Relaxed structures from a DFT study of SnCl4 adsorbed on hydroxylated anatase TiO2(001), with 4.7 terminal OH per nm²

They can include metastable forms and reference structures, such as a clean host or a free molecule. Learned potentials proposed many of the starting structures, and made any amorphous part.

A slab (Cl4H12O78SnTi36), relaxed in r2SCAN+rVV10 with the first 63 atoms held:
131
Lattice="11.3252 0 0 0 11.3252 0 0 0 33" pbc="T T F"
H 8.209 0.358 5
H 1.219 0.565 5.51
H 5.074 3.08 5.616
O 7.602 0.597 5.709
H 11.316 2.146 5.725
O 0.296 0.587 5.818
O 3.492 0.589 5.821
H 3.692 1.567 5.768
H 7.426 2.144 5.76
O 11.254 3.138 5.788
O 4.137 3.077 5.883
O 7.269 3.125 5.881
O 0.017 5.879 6.621
O 3.733 5.895 6.627
O 7.56 5.909 6.598
O 11.28 9.149 6.622
O 3.805 9.166 6.598
O 7.571 9.197 6.658
Ti 11.31 4.165 7.205
Ti 3.755 10.856 7.22
Ti 7.536 10.867 7.233
Ti 3.772 4.221 7.28
Ti 7.527 4.213 7.252
Ti 11.322 10.812 7.269
Ti -0.001 7.499 7.414
Ti 3.772 7.538 7.405
Ti 7.549 7.511 7.417
O 9.453 11.131 7.65
O 5.666 11.151 7.643
O 1.909 3.917 7.657
O 9.411 4.004 7.693
O 5.644 4.198 7.778
O 5.663 7.532 7.775
O 9.434 7.519 7.785
O 1.884 7.566 7.78
O 1.871 10.9 7.752
O 3.765 3.738 9.233
O 7.541 3.722 9.218
O 11.323 3.737 9.187
O 7.551 11.246 9.197
O 11.315 11.25 9.237
O 3.781 11.277 9.204
O 3.774 7.502 9.328
O 7.546 7.479 9.333
O 11.324 7.494 9.337
Ti 1.874 3.714 9.639
Ti 9.431 3.734 9.633
Ti 5.655 11.305 9.639
Ti 9.438 11.298 9.65
Ti 5.659 3.75 9.663
Ti 1.887 7.501 9.727
Ti 5.658 7.518 9.728
Ti 9.437 7.51 9.728
Ti 1.89 11.271 9.658
O 1.877 1.839 10.058
O 5.665 1.846 10.059
O 9.434 1.844 10.06
O 1.883 5.615 10.093
O 5.657 5.631 10.125
O 9.435 5.617 10.103
O 1.894 9.389 10.119
O 5.66 9.404 10.093
O 9.427 9.398 10.096
O 5.657 11.295 11.632
O 9.431 11.293 11.634
O 1.885 3.713 11.67
O 5.651 3.722 11.692
O 9.434 3.719 11.679
O 1.878 7.501 11.684
O 5.664 7.523 11.683
O 9.434 7.512 11.681
O 1.891 11.285 11.653
Ti 1.876 9.404 12.036
Ti 5.667 9.419 12.026
Ti 9.434 9.414 12.028
Ti 1.883 1.85 12.101
Ti 5.66 1.856 12.103
Ti 9.434 1.863 12.095
Ti 1.867 5.595 12.11
Ti 5.672 5.609 12.118
Ti 9.433 5.602 12.12
O 3.773 9.368 12.429
O 7.547 9.382 12.427
O 11.321 9.378 12.43
O 0 1.8 12.527
O 3.771 1.789 12.544
O 7.542 1.806 12.53
O 3.769 5.597 12.538
O 7.544 5.588 12.55
O 11.32 5.584 12.546
O 1.888 5.916 14.038
O 9.431 5.946 14.034
O 5.649 5.952 14.04
O 1.889 9.447 13.99
O 5.656 9.471 13.982
O 9.435 9.473 13.979
O 1.893 1.722 14.08
O 5.649 1.708 14.08
O 9.435 1.719 14.062
Ti 3.773 9.402 14.326
Ti 7.549 9.423 14.346
Ti 11.319 9.419 14.35
Ti 3.77 1.43 14.519
Ti 11.313 1.448 14.515
Ti 7.556 1.45 14.517
Ti 3.766 6.083 14.47
Ti 7.548 6.1 14.527
Ti 11.314 6.093 14.528
O 3.776 7.76 15.109
O 7.542 7.821 15.143
O 11.324 7.814 15.142
O 0.006 11.109 15.102
O 3.76 11.094 15.073
O 7.553 11.113 15.1
O 3.774 4.889 15.86
O 7.529 5.053 15.919
O 11.31 5.051 15.921
O 7.561 2.498 16.023
O 11.307 2.501 16.016
H 11.281 4.059 16.047
H 3.751 3.351 16.098
H 7.567 4.063 16.054
O 3.772 2.345 16.182
H 0.464 2.126 16.774
H 7.13 2.095 16.796
H 4.024 5.139 16.764
Cl 5.764 0.476 17.698
Cl 1.782 0.65 17.817
Sn 3.842 1.675 18.294
Cl 4.114 3.956 18.785
Cl 3.842 1.017 20.54

A slab (Cl4H12O78SnTi36), relaxed in r2SCAN+rVV10 with the first 63 atoms held:
131
Lattice="11.3252 0 0 0 11.3252 0 0 0 33" pbc="T T F"
H 8.209 0.358 5
H 1.219 0.565 5.51
H 5.074 3.08 5.616
O 7.602 0.597 5.709
H 11.316 2.146 5.725
O 0.296 0.587 5.818
O 3.492 0.589 5.821
H 3.692 1.567 5.768
H 7.426 2.144 5.76
O 11.254 3.138 5.788
O 4.137 3.077 5.883
O 7.269 3.125 5.881
O 0.017 5.879 6.621
O 3.733 5.895 6.627
O 7.56 5.909 6.598
O 11.28 9.149 6.622
O 3.805 9.166 6.598
O 7.571 9.197 6.658
Ti 11.31 4.165 7.205
Ti 3.755 10.856 7.22
Ti 7.536 10.867 7.233
Ti 3.772 4.221 7.28
Ti 7.527 4.213 7.252
Ti 11.322 10.812 7.269
Ti -0.001 7.499 7.414
Ti 3.772 7.538 7.405
Ti 7.549 7.511 7.417
O 9.453 11.131 7.65
O 5.666 11.151 7.643
O 1.909 3.917 7.657
O 9.411 4.004 7.693
O 5.644 4.198 7.778
O 5.663 7.532 7.775
O 9.434 7.519 7.785
O 1.884 7.566 7.78
O 1.871 10.9 7.752
O 3.765 3.738 9.233
O 7.541 3.722 9.218
O 11.323 3.737 9.187
O 7.551 11.246 9.197
O 11.315 11.25 9.237
O 3.781 11.277 9.204
O 3.774 7.502 9.328
O 7.546 7.479 9.333
O 11.324 7.494 9.337
Ti 1.874 3.714 9.639
Ti 9.431 3.734 9.633
Ti 5.655 11.305 9.639
Ti 9.438 11.298 9.65
Ti 5.659 3.75 9.663
Ti 1.887 7.501 9.727
Ti 5.658 7.518 9.728
Ti 9.437 7.51 9.728
Ti 1.89 11.271 9.658
O 1.877 1.839 10.058
O 5.665 1.846 10.059
O 9.434 1.844 10.06
O 1.883 5.615 10.093
O 5.657 5.631 10.125
O 9.435 5.617 10.103
O 1.894 9.389 10.119
O 5.66 9.404 10.093
O 9.427 9.398 10.096
O 5.643 11.277 11.601
O 1.92 3.74 11.654
O 5.663 3.729 11.695
O 9.396 3.747 11.67
O 1.916 7.496 11.68
O 5.655 7.523 11.698
O 9.395 7.506 11.669
O 1.841 11.284 11.674
O 9.463 11.289 11.653
Ti 5.645 9.414 12.042
Ti 9.434 9.42 12.036
Ti 5.652 1.82 12.078
Ti 1.863 1.866 12.102
Ti 9.45 1.879 12.096
Ti 1.959 5.603 12.083
Ti 5.675 5.587 12.111
Ti 9.376 5.617 12.1
Ti 1.842 9.409 12.054
O 11.315 1.925 12.448
O 11.305 9.309 12.445
O 7.536 9.432 12.443
O 3.77 1.822 12.506
O 7.541 1.802 12.487
O 0.016 5.628 12.514
O 3.797 5.643 12.534
O 3.744 9.443 12.455
O 7.541 5.633 12.56
O 5.663 1.402 13.967
O 9.456 5.912 14.042
O 1.836 9.256 14.03
O 9.436 9.267 13.988
O 5.641 9.435 14.001
O 1.898 1.841 14.061
O 9.397 1.786 14.066
O 1.912 5.793 14.064
O 5.661 5.768 14.104
Ti 7.548 1.391 14.448
Ti 0.024 5.718 14.373
Ti 3.741 9.409 14.353
Ti 7.532 9.383 14.359
Ti 11.285 9.43 14.396
Ti 3.775 1.425 14.482
Ti 0.005 1.687 14.523
Ti 3.818 6.055 14.528
O 0.03 11.209 14.494
Ti 7.564 6.054 14.571
O 11.182 3.868 14.766
O 3.788 7.724 15.108
O 7.64 11.042 15.1
O 3.647 11.05 15.104
O 7.509 7.755 15.166
O 0.014 7.499 15.258
H 11.06 3.758 15.726
O 4.09 2.48 15.873
O 7.166 2.513 15.855
H 3.947 3.464 15.991
H 7.562 4.037 16.034
O 3.739 5.006 16.035
O 7.675 5.028 15.986
H 6.225 2.502 16.113
O 11.299 1.879 16.339
H 3.009 5.18 16.653
Cl 10.676 9.877 16.873
H 11.295 1.15 16.968
Cl 0.751 5.241 17.182
Sn 0.075 7.573 17.279
Cl 2.088 8.258 18.198
Cl 9.553 7.111 18.578

A slab (Cl4H12O78SnTi36), relaxed in r2SCAN+rVV10 with the first 63 atoms held:
131
Lattice="11.3252 0 0 0 11.3252 0 0 0 33" pbc="T T F"
H 8.209 0.358 5
H 1.219 0.565 5.51
H 5.074 3.08 5.616
O 7.602 0.597 5.709
H 11.316 2.146 5.725
O 0.296 0.587 5.818
O 3.492 0.589 5.821
H 3.692 1.567 5.768
H 7.426 2.144 5.76
O 11.254 3.138 5.788
O 4.137 3.077 5.883
O 7.269 3.125 5.881
O 0.017 5.879 6.621
O 3.733 5.895 6.627
O 7.56 5.909 6.598
O 11.28 9.149 6.622
O 3.805 9.166 6.598
O 7.571 9.197 6.658
Ti 11.31 4.165 7.205
Ti 3.755 10.856 7.22
Ti 7.536 10.867 7.233
Ti 3.772 4.221 7.28
Ti 7.527 4.213 7.252
Ti 11.322 10.812 7.269
Ti -0.001 7.499 7.414
Ti 3.772 7.538 7.405
Ti 7.549 7.511 7.417
O 9.453 11.131 7.65
O 5.666 11.151 7.643
O 1.909 3.917 7.657
O 9.411 4.004 7.693
O 5.644 4.198 7.778
O 5.663 7.532 7.775
O 9.434 7.519 7.785
O 1.884 7.566 7.78
O 1.871 10.9 7.752
O 3.765 3.738 9.233
O 7.541 3.722 9.218
O 11.323 3.737 9.187
O 7.551 11.246 9.197
O 11.315 11.25 9.237
O 3.781 11.277 9.204
O 3.774 7.502 9.328
O 7.546 7.479 9.333
O 11.324 7.494 9.337
Ti 1.874 3.714 9.639
Ti 9.431 3.734 9.633
Ti 5.655 11.305 9.639
Ti 9.438 11.298 9.65
Ti 5.659 3.75 9.663
Ti 1.887 7.501 9.727
Ti 5.658 7.518 9.728
Ti 9.437 7.51 9.728
Ti 1.89 11.271 9.658
O 1.877 1.839 10.058
O 5.665 1.846 10.059
O 9.434 1.844 10.06
O 1.883 5.615 10.093
O 5.657 5.631 10.125
O 9.435 5.617 10.103
O 1.894 9.389 10.119
O 5.66 9.404 10.093
O 9.427 9.398 10.096
O 1.9 11.291 11.642
O 5.657 11.292 11.62
O 9.42 11.293 11.633
O 1.873 3.719 11.669
O 5.661 3.729 11.693
O 9.441 3.728 11.68
O 1.878 7.506 11.698
O 5.656 7.52 11.692
O 9.437 7.513 11.686
Ti 1.891 9.406 12.036
Ti 5.653 9.415 12.029
Ti 9.421 9.413 12.025
Ti 1.902 1.843 12.098
Ti 5.662 1.844 12.095
Ti 9.425 1.861 12.091
Ti 1.883 5.586 12.111
Ti 5.659 5.6 12.125
Ti 9.43 5.6 12.119
O 3.769 9.421 12.431
O 7.542 9.403 12.424
O 11.317 9.446 12.42
O 3.777 1.843 12.534
O 7.553 1.824 12.512
O 11.319 1.817 12.525
O -0.001 5.637 12.543
O 3.763 5.633 12.539
O 7.548 5.62 12.562
O 5.683 1.543 14.024
O 1.884 1.619 14.046
O 5.652 9.42 13.98
O 9.433 9.393 13.982
O 1.878 9.468 13.985
O 9.422 1.662 14.064
O 1.872 5.759 14.083
O 5.639 5.816 14.081
O 9.458 5.848 14.067
Ti 7.538 9.371 14.342
Ti 11.316 9.448 14.318
Ti 3.768 9.422 14.353
Ti 0.01 1.441 14.476
Ti 3.787 1.41 14.526
Ti 7.555 1.373 14.496
Ti 7.55 6.031 14.547
Ti 0.002 6.082 14.51
Ti 3.775 6.058 14.519
O 0.067 7.76 15.028
O 3.723 7.741 15.091
O 7.508 7.752 15.116
O 7.557 11.038 15.119
O 11.282 11.1 15.107
O 3.775 11.037 15.16
O 3.873 2.463 15.918
O 0.029 2.629 15.871
O 7.59 4.989 15.947
O 7.464 2.42 16.01
H 3.84 3.461 16.022
O 3.744 5.006 16.014
H 7.588 3.998 16.051
H 0.046 4.177 16.068
O 11.291 5.178 16.16
H 6.79 2.202 16.667
H 10.828 2.478 16.677
H 3.162 5.295 16.745
Cl 9.522 7.42 17.542
Cl 1.928 6.25 18.244
Sn 10.942 5.755 18.292
Cl 10.036 3.582 18.466
Cl 10.755 6.175 20.587

A slab (Cl4H12O78SnTi36), relaxed in r2SCAN+rVV10 with the first 63 atoms held:
131
Lattice="11.3252 0 0 0 11.3252 0 0 0 33" pbc="T T F"
H 8.209 0.358 5
H 1.219 0.565 5.51
H 5.074 3.08 5.616
O 7.602 0.597 5.709
H 11.316 2.146 5.725
O 0.296 0.587 5.818
O 3.492 0.589 5.821
H 3.692 1.567 5.768
H 7.426 2.144 5.76
O 11.254 3.138 5.788
O 4.137 3.077 5.883
O 7.269 3.125 5.881
O 0.017 5.879 6.621
O 3.733 5.895 6.627
O 7.56 5.909 6.598
O 11.28 9.149 6.622
O 3.805 9.166 6.598
O 7.571 9.197 6.658
Ti 11.31 4.165 7.205
Ti 3.755 10.856 7.22
Ti 7.536 10.867 7.233
Ti 3.772 4.221 7.28
Ti 7.527 4.213 7.252
Ti 11.322 10.812 7.269
Ti -0.001 7.499 7.414
Ti 3.772 7.538 7.405
Ti 7.549 7.511 7.417
O 9.453 11.131 7.65
O 5.666 11.151 7.643
O 1.909 3.917 7.657
O 9.411 4.004 7.693
O 5.644 4.198 7.778
O 5.663 7.532 7.775
O 9.434 7.519 7.785
O 1.884 7.566 7.78
O 1.871 10.9 7.752
O 3.765 3.738 9.233
O 7.541 3.722 9.218
O 11.323 3.737 9.187
O 7.551 11.246 9.197
O 11.315 11.25 9.237
O 3.781 11.277 9.204
O 3.774 7.502 9.328
O 7.546 7.479 9.333
O 11.324 7.494 9.337
Ti 1.874 3.714 9.639
Ti 9.431 3.734 9.633
Ti 5.655 11.305 9.639
Ti 9.438 11.298 9.65
Ti 5.659 3.75 9.663
Ti 1.887 7.501 9.727
Ti 5.658 7.518 9.728
Ti 9.437 7.51 9.728
Ti 1.89 11.271 9.658
O 1.877 1.839 10.058
O 5.665 1.846 10.059
O 9.434 1.844 10.06
O 1.883 5.615 10.093
O 5.657 5.631 10.125
O 9.435 5.617 10.103
O 1.894 9.389 10.119
O 5.66 9.404 10.093
O 9.427 9.398 10.096
O 1.899 11.291 11.642
O 5.655 11.291 11.619
O 9.42 11.294 11.633
O 1.871 3.719 11.669
O 5.661 3.728 11.693
O 9.441 3.728 11.679
O 1.878 7.506 11.698
O 5.656 7.52 11.692
O 9.436 7.513 11.686
Ti 1.89 9.406 12.036
Ti 5.652 9.415 12.029
Ti 9.42 9.414 12.025
Ti 1.901 1.843 12.098
Ti 5.66 1.843 12.094
Ti 9.424 1.862 12.091
Ti 1.882 5.586 12.112
Ti 5.659 5.599 12.126
Ti 9.43 5.6 12.119
O 3.768 9.421 12.431
O 7.541 9.405 12.424
O 11.316 9.445 12.42
O 3.775 1.845 12.533
O 7.552 1.824 12.511
O 11.317 1.816 12.527
O 3.763 5.633 12.539
O 11.324 5.637 12.542
O 7.548 5.62 12.561
O 5.681 1.53 14.019
O 1.883 1.621 14.047
O 5.651 9.421 13.98
O 9.433 9.391 13.982
O 1.877 9.467 13.985
O 9.419 1.668 14.067
O 1.872 5.759 14.083
O 5.639 5.812 14.082
O 9.458 5.85 14.066
Ti 7.537 9.373 14.343
Ti 11.315 9.447 14.318
Ti 3.767 9.421 14.353
Ti 0.009 1.442 14.478
Ti 3.786 1.408 14.525
Ti 7.553 1.373 14.494
Ti 7.55 6.032 14.548
Ti 0.001 6.083 14.51
Ti 3.775 6.057 14.519
O 0.067 7.76 15.029
O 3.723 7.739 15.09
O 7.506 7.752 15.116
O 7.56 11.036 15.119
O 11.28 11.1 15.106
O 3.772 11.036 15.16
O 3.888 2.462 15.917
O 0.031 2.627 15.875
O 7.427 2.426 15.999
H 3.845 3.46 16.02
H 7.588 4.002 16.049
O 3.743 5.002 16.013
O 7.596 4.993 15.95
H 0.041 4.176 16.069
O 11.288 5.177 16.158
H 6.693 2.246 16.602
H 10.841 2.475 16.689
H 3.162 5.294 16.744
Cl 9.517 7.418 17.542
Cl 1.926 6.27 18.229
Sn 10.944 5.76 18.292
Cl 10.05 3.583 18.475
Cl 10.767 6.185 20.587

A slab (Cl4H12O78SnTi36), relaxed in r2SCAN+rVV10 with the first 63 atoms held:
131
Lattice="11.3252 0 0 0 11.3252 0 0 0 33" pbc="T T F"
H 8.209 0.358 5
H 1.219 0.565 5.51
H 5.074 3.08 5.616
O 7.602 0.597 5.709
H 11.316 2.146 5.725
O 0.296 0.587 5.818
O 3.492 0.589 5.821
H 3.692 1.567 5.768
H 7.426 2.144 5.76
O 11.254 3.138 5.788
O 4.137 3.077 5.883
O 7.269 3.125 5.881
O 0.017 5.879 6.621
O 3.733 5.895 6.627
O 7.56 5.909 6.598
O 11.28 9.149 6.622
O 3.805 9.166 6.598
O 7.571 9.197 6.658
Ti 11.31 4.165 7.205
Ti 3.755 10.856 7.22
Ti 7.536 10.867 7.233
Ti 3.772 4.221 7.28
Ti 7.527 4.213 7.252
Ti 11.322 10.812 7.269
Ti -0.001 7.499 7.414
Ti 3.772 7.538 7.405
Ti 7.549 7.511 7.417
O 9.453 11.131 7.65
O 5.666 11.151 7.643
O 1.909 3.917 7.657
O 9.411 4.004 7.693
O 5.644 4.198 7.778
O 5.663 7.532 7.775
O 9.434 7.519 7.785
O 1.884 7.566 7.78
O 1.871 10.9 7.752
O 3.765 3.738 9.233
O 7.541 3.722 9.218
O 11.323 3.737 9.187
O 7.551 11.246 9.197
O 11.315 11.25 9.237
O 3.781 11.277 9.204
O 3.774 7.502 9.328
O 7.546 7.479 9.333
O 11.324 7.494 9.337
Ti 1.874 3.714 9.639
Ti 9.431 3.734 9.633
Ti 5.655 11.305 9.639
Ti 9.438 11.298 9.65
Ti 5.659 3.75 9.663
Ti 1.887 7.501 9.727
Ti 5.658 7.518 9.728
Ti 9.437 7.51 9.728
Ti 1.89 11.271 9.658
O 1.877 1.839 10.058
O 5.665 1.846 10.059
O 9.434 1.844 10.06
O 1.883 5.615 10.093
O 5.657 5.631 10.125
O 9.435 5.617 10.103
O 1.894 9.389 10.119
O 5.66 9.404 10.093
O 9.427 9.398 10.096
O 5.641 11.287 11.605
O 9.437 11.296 11.638
O 1.873 3.719 11.672
O 5.667 3.721 11.694
O 9.43 3.724 11.679
O 1.882 7.512 11.674
O 5.663 7.517 11.699
O 9.429 7.508 11.687
O 1.889 11.294 11.653
Ti 1.884 9.412 12.04
Ti 5.655 9.408 12.033
Ti 9.426 9.414 12.028
Ti 5.652 1.828 12.082
Ti 1.888 1.857 12.104
Ti 9.428 1.866 12.095
Ti 1.883 5.608 12.095
Ti 5.669 5.588 12.125
Ti 9.434 5.602 12.127
O 3.768 9.407 12.439
O 7.541 9.417 12.426
O 11.319 9.394 12.427
O 3.763 1.846 12.537
O 7.55 1.811 12.508
O 11.315 1.808 12.545
O 3.78 5.619 12.525
O 11.324 5.593 12.537
O 7.543 5.615 12.576
O 5.668 1.426 13.976
O 1.9 6.01 13.99
O 9.43 9.407 13.971
O 1.875 9.459 13.995
O 5.658 9.476 13.983
O 1.881 1.685 14.089
O 9.411 1.714 14.093
O 5.633 5.785 14.115
O 9.455 5.875 14.068
Ti 11.313 9.41 14.341
Ti 3.769 9.437 14.359
Ti 7.543 9.405 14.351
Ti 0.001 1.434 14.507
Ti 3.789 1.415 14.519
Ti 7.541 1.388 14.477
Ti 0.016 6.088 14.507
Ti 3.774 6.099 14.481
Ti 7.558 6.054 14.559
O 0.011 7.791 15.122
O 3.795 7.78 15.112
O 7.517 7.771 15.125
O 7.599 11.055 15.142
O 11.252 11.096 15.115
O 3.741 11.061 15.177
O 4.077 2.5 15.894
O 7.175 2.516 15.887
O 0.244 5.048 15.92
O 3.433 4.979 15.91
O 11.315 2.511 16.003
H 3.858 3.476 15.967
H 0.128 4.057 16.006
H 7.538 4.065 16.049
O 7.62 5.055 16
H 6.233 2.517 16.141
H 2.502 4.992 16.193
H 10.736 2.248 16.736
Cl 9.449 8.91 17.488
Cl 1.356 10.84 18.056
Cl 9.307 1.237 18.185
Sn 10.474 10.611 18.632
Cl 10.325 10.214 20.886
